Relaxed structures: LaSi2 on Cd2SeTe(001)

The contact is strained to fit the semiconductor's face, in one or more orientations, and the learned potential PET-MAD chose the terminations. DFT then relaxed each cell, with the semiconductor's middle held.

A periodic cell with two interfaces (Cd16La12Se10Si16Te9), relaxed in r2SCAN:
63
Lattice="4.5002 4.5008 0 -4.5002 4.5008 0 -1.6689 -0.046 44.5671" pbc="T T T"
Cd -2.25 2.25 0
Cd 2.25 2.25 0
Te 0 2.25 1.693
Te 0 6.751 1.693
Cd -4.5 4.501 3.385
Cd 0 4.501 3.385
Se -2.25 4.501 4.854
Se 2.25 4.501 4.854
Cd -2.25 2.25 6.324
Cd -2.25 6.751 6.324
Te 0 2.243 7.92
Te 0 6.744 8.164
Cd -4.497 4.71 9.75
Cd 0.003 4.276 9.75
Se -2.247 4.495 11.291
Se 2.253 4.491 11.291
La 0.003 6.743 11.996
Te -0.003 2.241 13.305
La -2.251 4.492 14.452
La 2.25 4.491 14.452
Si -0.003 6.741 14.959
Si 0.003 2.24 15.811
Si -2.424 2.24 16.543
Si -2.069 6.741 16.543
La -4.495 4.445 17.802
La 0.004 4.537 17.801
Si -2.241 2.24 18.866
Si -2.257 6.741 18.866
Si -2.248 4.489 19.986
Si 2.252 4.492 19.986
La 0.004 2.24 21.101
La 0.006 6.741 21.119
Si -2.24 4.492 22.275
Si 2.261 4.491 22.275
Si -4.489 4.501 23.365
Si 0.009 4.479 23.364
La -2.245 2.238 24.515
La -2.244 6.739 24.514
Si -0.017 4.445 25.677
Si -4.513 4.532 25.679
Si 0.01 6.752 26.804
Si -0.025 2.209 27.036
La 2.201 4.445 27.763
La -2.283 4.521 27.769
Cd -0.734 6.744 29.663
Se -3.134 4.05 30.565
Se 1.332 4.891 30.552
La 0.215 2.215 30.844
Cd 0.687 6.719 32.5
Te -1.888 6.713 33.474
Te -1.353 2.207 33.761
Cd 2.828 4.366 35.303
Cd -1.672 4.553 35.296
Se -3.914 4.439 36.786
Se 0.583 4.473 36.786
Cd 0.581 2.204 38.243
Cd 0.581 6.705 38.243
Te -1.669 2.204 39.936
Te -1.669 6.705 39.936
Cd -1.669 4.455 41.627
Cd 2.831 4.455 41.627
Se -3.919 4.455 43.097
Se 0.581 4.455 43.097
